Relaxed surfaces of RuAlGa (Fdd2)

Miller indices refer to the conventional cell with roughly a = 4.7 Å, b = 8.7 Å, c = 8.1 Å. A slab's termination, or an adsorbate's site, needn't be the most stable one. Unless it was free, the lattice is the bulk crystal's, which may come from another functional.

A (010) slab (8 Al, 8 Ga and 8 Ru atoms), relaxed in r2SCAN:
24
Lattice="4.6647 0 0 -2.2965 4.0603 0 0 0 29.7167" pbc="T T F"
Ga 2.335 1.333 7.075
Al 0.014 2.744 7.171
Ru 2.364 4.053 7.278
Ru 2.35 0.003 9.407
Ga 0.03 1.356 9.387
Al 2.33 2.699 9.368
Al 3.477 0.692 11.581
Ru 1.202 2.023 11.585
Ga -1.12 3.372 11.57
Al 1.145 0.691 13.762
Ru -1.132 2.023 13.766
Ga 1.214 3.373 13.767
Ga 2.362 1.342 15.95
Al -0.003 2.721 15.955
Ru -2.28 4.053 15.951
Ga 0.028 1.342 18.146
Al 2.329 2.722 18.136
Ru 0.054 4.053 18.132
Al 3.478 0.669 20.349
Ru 1.201 2.033 20.31
Ga -1.118 3.386 20.33
Ru 3.512 2.023 22.439
Al 1.163 0.714 22.546
Ga 1.186 3.363 22.641

A (111) slab (8 Al, 8 Ga and 8 Ru atoms), relaxed in r2SCAN with the first 10 atoms held:
24
Lattice="4.6647 0 0 -1.1841 4.819 0 0 0 28.8196" pbc="T T F"
Ga 3.561 0.254 11.813
Ru 2.391 2.521 12.119
Ru 0.059 4.503 13.039
Al 0.112 1.961 13.324
Al 2.444 3.943 14.245
Ga 2.413 1.381 14.575
Ga 0.08 3.362 15.495
Ru 0.095 0.811 15.801
Ru 2.427 2.793 16.722
Al 2.48 0.251 17.007
Ga 2.427 4.545 7.365
Ga 1.03 1.916 8.019
Ru 0.083 4.252 8.445
Ru 3.562 1.347 9.407
Al 2.388 3.575 9.698
Al 1.269 0.843 10.53
Ga 0.04 3.084 10.889
Al 0.148 2.228 17.935
Ga -1.072 4.47 18.276
Ga 2.448 1.754 19.136
Ru 1.264 3.97 19.429
Ru 0.099 1.072 20.376
Al 3.808 3.405 20.771
Al 2.454 0.741 21.411

A (113) slab (10 Al, 10 Ga and 10 Ru atoms), relaxed in r2SCAN with the first 12 atoms held:
30
Lattice="4.9623 0 0 -1.6231 7.4025 0 0 0 24.0395" pbc="T T F"
Al 1.368 0.805 10.027
Ru 2.481 3.298 10.067
Ga 3.594 5.767 10.069
Al 3.849 1.901 11.717
Ru 0 4.395 11.757
Ga 1.113 6.864 11.759
Ga 1.368 2.294 12.323
Al 2.481 4.734 12.28
Ru -1.368 7.228 12.32
Ru 2.736 0.922 14.011
Ga 3.849 3.391 14.013
Al 0 5.831 13.97
Ga 2.114 6.406 7.19
Al 0.085 1.492 7.335
Ru 1.101 3.922 7.4
Al 3.608 4.339 7.688
Ga 2.498 1.835 7.784
Ru -0.31 6.74 7.881
Ru 3.841 0.484 9.492
Ga -0.018 2.971 9.526
Al 1.124 5.374 9.474
Ga 2.465 6.244 14.548
Al 0.298 1.216 14.571
Ru 1.372 3.742 14.559
Al 2.658 2.31 16.175
Ru -1.06 4.889 16.171
Ga -0.001 7.242 16.535
Ru 4.137 0.316 16.647
Al 1.464 5.16 16.725
Ga 0.075 2.736 16.82

A (110) slab (10 Al, 10 Ga and 10 Ru atoms), relaxed in r2SCAN:
30
Lattice="4.9623 0 0 0 8.0588 0 0 0 22.6997" pbc="T T F"
Ga 2.123 5.549 6.998
Al 4.596 0.594 7.097
Ga 4.705 3.541 7.142
Al 2.186 2.468 7.247
Ru 4.621 6.076 7.351
Ru 2.124 8.034 7.376
Al 3.528 4.694 9.208
Ga 1.034 1.317 9.267
Ru 3.56 2.049 9.305
Ru 1.087 4.008 9.282
Al 1.099 6.643 9.308
Ga 3.582 7.42 9.316
Ru 0 0.004 11.35
Al 2.481 0.684 11.35
Al 0 2.636 11.35
Ga 2.481 3.402 11.35
Ga 0 5.332 11.35
Ru 2.481 6.048 11.35
Ga 3.928 1.317 13.433
Ru 1.402 2.049 13.395
Ru 3.875 4.008 13.418
Al 3.864 6.643 13.392
Ga 1.381 7.42 13.384
Al 1.435 4.694 13.491
Ru 0.341 6.076 15.349
Ru 2.839 8.034 15.324
Al 2.776 2.468 15.453
Al 0.366 0.594 15.603
Ga 0.257 3.541 15.558
Ga 2.839 5.549 15.702
